Relaxed point defects in Cd6In7Li3Ag4S20 (I-4)

Each is one defect in a periodic cell, named by the atoms that it adds and removes. Nearby atoms may have rearranged, and its site needn't be the most stable one. Unless it was free, the lattice is the bulk crystal's, which may come from another functional.

One Ag vacancy (Ag19Cd30In35Li15S100), relaxed in r2SCAN+rVV10:
199
Lattice="-5.832 -11.6641 0 -11.6641 5.832 0 26.2442 8.7481 -28.199" pbc="T T T"
Cd 17.494 0 -28.191
Cd 8.748 2.916 -28.189
Cd 14.581 2.92 -28.187
Cd 20.41 2.915 -28.187
Cd 11.666 5.835 -28.187
Cd 17.496 5.832 -28.186
Cd 23.327 5.829 -28.187
Cd 14.582 8.749 -28.187
Cd 20.411 8.744 -28.187
Cd 17.498 11.664 -28.191
S 16.061 -1.484 -26.722
S 13.099 1.484 -26.722
S 18.926 1.483 -26.719
S 21.893 4.347 -26.717
S 10.23 4.35 -26.722
S 16.061 4.352 -26.714
S 13.1 7.317 -26.717
S 18.931 7.312 -26.714
S 16.067 10.181 -26.719
S 13.098 13.146 -26.722
In 17.497 -2.917 -25.195
Cd 14.58 0 -25.154
In 11.663 2.917 -25.195
In 17.491 2.913 -25.19
Cd 8.745 5.829 -25.151
In 11.664 8.748 -25.19
In 17.501 8.751 -25.19
Cd 14.583 11.667 -25.151
Cd 14.583 5.841 -25.14
Cd 20.409 5.823 -25.14
S 13.065 -1.465 -23.838
S 10.27 1.469 -23.845
S 16.095 1.465 -23.838
S 7.226 4.363 -23.845
S 13.061 4.366 -23.847
S 18.892 4.352 -23.835
S 10.267 7.295 -23.845
S 16.101 7.312 -23.835
S 21.932 7.298 -23.847
S 13.061 10.201 -23.845
Li 5.837 0.004 -22.412
Li 11.673 0.012 -22.405
Li 5.823 5.82 -22.405
Li 11.659 5.828 -22.412
Li 17.496 5.832 -22.412
Cd 14.591 -2.915 -22.225
Cd 8.748 2.916 -22.217
Cd 14.569 2.915 -22.225
Cd 8.739 8.716 -22.212
Cd 14.589 8.78 -22.212
S 13.097 -4.501 -21.106
S 10.231 -1.293 -21.087
S 7.257 1.334 -21.101
S 13.083 1.348 -21.078
S 4.413 4.484 -21.078
S 10.239 4.498 -21.101
S 16.063 4.501 -21.106
S 7.265 7.125 -21.087
S 13.109 7.162 -21.126
S 10.219 10.334 -21.126
Ag 11.664 8.748 -19.766
Ag 11.666 -2.902 -19.745
Ag 11.561 2.842 -19.654
Ag 5.935 2.99 -19.654
Ag 5.83 8.734 -19.745
In 2.929 0.009 -19.644
In 14.58 0 -19.648
In 8.77 0.061 -19.601
In 8.726 5.771 -19.601
In 14.567 5.824 -19.644
S 10.191 -4.384 -18.269
S 7.28 -1.434 -18.291
S 13.112 -1.42 -18.253
S 4.38 1.455 -18.275
S 13.116 4.377 -18.275
S 4.384 7.252 -18.253
S 10.216 7.266 -18.291
S 7.305 10.216 -18.269
S 10.053 1.529 -18.124
S 7.443 4.303 -18.124
In 0 0 -16.905
In 5.887 0.054 -16.866
In 11.611 0.062 -16.935
In 5.885 5.77 -16.935
In 11.609 5.778 -16.866
Ag 2.943 -2.938 -16.795
Ag 8.721 -2.894 -16.795
Ag 2.936 2.937 -16.792
Ag 2.896 8.727 -16.792
S 7.348 1.509 -15.568
S 10.148 4.323 -15.568
S 7.241 -4.452 -15.46
S -1.428 -1.401 -15.451
S 4.423 -1.38 -15.46
S 10.235 -1.388 -15.451
S 1.428 1.401 -15.451
S 7.261 7.22 -15.451
S 4.425 4.448 -15.43
S 1.407 7.216 -15.43
Li 8.712 0.063 -14.172
In 5.892 2.882 -14.177
In 11.604 2.95 -14.177
Li 8.784 5.769 -14.172
In 0.003 -2.93 -14.13
In 5.832 -2.916 -14.132
Li -2.926 0.002 -14.119
Li 2.926 -0.002 -14.119
In -0.003 2.93 -14.13
Li 2.916 5.832 -14.121
S 4.306 -4.346 -12.804
S -4.334 -1.499 -12.809
S 1.518 -1.497 -12.79
S 7.358 -1.486 -12.804
S -1.518 1.497 -12.79
S 4.334 1.499 -12.809
S 10.148 1.493 -12.781
S 1.523 4.336 -12.78
S 7.349 4.339 -12.781
S 4.309 7.328 -12.78
Ag 5.828 -5.834 -11.443
Ag 0 0 -11.434
Ag 5.836 0.002 -11.443
Ag -0.001 5.834 -11.435
Ag 5.833 5.83 -11.435
In -2.939 -2.91 -11.341
In 2.918 -2.925 -11.335
In -2.918 2.925 -11.335
In 2.939 2.91 -11.341
In 8.748 2.916 -11.331
S -1.489 -1.45 -9.953
S 4.36 -1.455 -9.952
S -4.36 1.455 -9.952
S 1.489 1.45 -9.953
S -4.361 -4.379 -9.939
S 1.475 -4.379 -9.941
S -7.308 -1.449 -9.939
S 7.308 1.449 -9.939
S -1.475 4.379 -9.941
S 4.361 4.379 -9.939
In -2.916 -5.832 -8.554
In -2.919 0.006 -8.557
In 2.919 -0.006 -8.557
In 2.916 -5.831 -8.55
Ag -0.01 -2.911 -8.462
Ag -5.832 2.916 -8.452
Ag 0.01 2.911 -8.462
In -2.916 5.831 -8.55
Ag -5.834 -2.912 -8.447
Ag 5.834 2.912 -8.447
S 1.587 -7.31 -7.079
S -7.419 -4.354 -7.079
S -1.588 -4.352 -7.084
S -4.243 -1.474 -7.083
S 1.584 -1.481 -7.09
S -7.42 1.482 -7.08
S -1.584 1.481 -7.09
S 4.243 1.474 -7.083
S -4.244 4.35 -7.08
S 1.588 4.352 -7.084
Cd 0 0 -5.952
Cd -5.83 -5.833 -5.948
Cd -0.002 -5.831 -5.948
Cd -5.833 0.002 -5.947
Cd -5.831 5.83 -5.947
Li -8.748 -2.916 -5.775
Li -2.917 -2.915 -5.778
Li 2.912 -2.914 -5.776
Li -2.912 2.914 -5.776
Li 2.917 2.915 -5.778
S -7.28 -7.354 -4.338
S -1.45 -7.355 -4.339
S -10.215 -4.31 -4.338
S -4.382 -4.309 -4.339
S -7.281 -1.522 -4.338
S -1.449 -1.521 -4.34
S -10.216 1.522 -4.338
S -4.382 1.523 -4.338
S 1.449 1.521 -4.34
S -7.282 4.31 -4.338
In -5.832 -8.749 -2.984
Cd -8.748 -5.832 -3.031
Cd -2.916 -5.832 -3.03
In -11.664 -2.915 -2.985
In -5.832 -2.917 -2.985
In -0.001 -2.915 -2.984
Cd -8.749 0 -3.031
Cd -2.916 -0.001 -3.031
In -5.832 2.916 -2.984
Cd -8.748 5.833 -3.031
S -10.232 -7.312 -1.463
S -4.399 -7.313 -1.462
S -7.266 -4.35 -1.461
S -1.433 -4.351 -1.462
S -13.098 -4.349 -1.462
S -10.23 -1.482 -1.461
S -4.398 -1.483 -1.462
S -7.264 1.479 -1.463
S -1.434 1.482 -1.463
S -10.23 4.351 -1.463
